Relaxed crystal structures

SmRu2Ge2 (I4/mmm), relaxed in r2SCAN:
{"group": "I4/mmm", "cell": {"a": 4.259, "c": 9.912}, "sites": [["Sm", "2a", 0, 0, 0], ["Ru", "4d", 0, 0.5, 0.25], ["Ge", "4e", 0, 0, 0.3675]]}

SmRuGe (I4/mmm), relaxed in r2SCAN:
{"group": "I4/mmm", "cell": {"a": 4.248, "c": 13.757}, "sites": [["Sm", "4e", 0, 0, 0.1465], ["Ru", "4c", 0, 0.5, 0], ["Ge", "4e", 0, 0, 0.3923]]}

SmOsGe (I4/mmm), relaxed in r2SCAN:
{"group": "I4/mmm", "cell": {"a": 4.217, "c": 13.977}, "sites": [["Sm", "4e", 0, 0, 0.1483], ["Os", "4c", 0, 0.5, 0], ["Ge", "4e", 0, 0, 0.3909]]}

SmTcGe (P4/nmm), relaxed in r2SCAN:
{"group": "P4/nmm", "origin": 2, "cell": {"a": 4.044, "c": 7.486}, "sites": [["Sm", "2c", 0.25, 0.25, 0.6587], ["Tc", "2a", 0.75, 0.25, 0], ["Ge", "2c", 0.25, 0.25, 0.2141]]}

Sm4Ru7Ge6 (Im-3m), relaxed in r2SCAN:
{"group": "Im-3m", "cell": {"a": 8.418}, "sites": [["Sm", "8c", 0.25, 0.25, 0.25], ["Ru", "12d", 0.25, 0, 0.5], ["Ru", "2a", 0, 0, 0], ["Ge", "12e", 0.3215, 0, 0]]}

SmTc2Ge2 (I4/mmm), relaxed in r2SCAN:
{"group": "I4/mmm", "cell": {"a": 4.13, "c": 10.84}, "sites": [["Sm", "2a", 0, 0, 0], ["Tc", "4d", 0, 0.5, 0.25], ["Ge", "4e", 0, 0, 0.3815]]}

SmRuGe (Pnma), relaxed in r2SCAN:
{"group": "Pnma", "cell": {"a": 7.183, "b": 4.514, "c": 7.128}, "sites": [["Sm", "4c", -0.0229, 0.25, 0.6884], ["Ru", "4c", 0.1503, 0.25, 0.0664], ["Ge", "4c", 0.3041, 0.25, 0.3929]]}

SmRuGe (I4/mmm), relaxed in r2SCAN:
{"group": "I4/mmm", "cell": {"a": 4.289, "c": 27.005}, "sites": [["Sm", "4e", 0, 0, 0.0736], ["Sm", "4e", 0, 0, 0.3263], ["Ru", "4c", 0, 0.5, 0], ["Ru", "4d", 0, 0.5, 0.25], ["Ge", "4e", 0, 0, 0.4459], ["Ge", "4e", 0, 0, 0.2011]]}
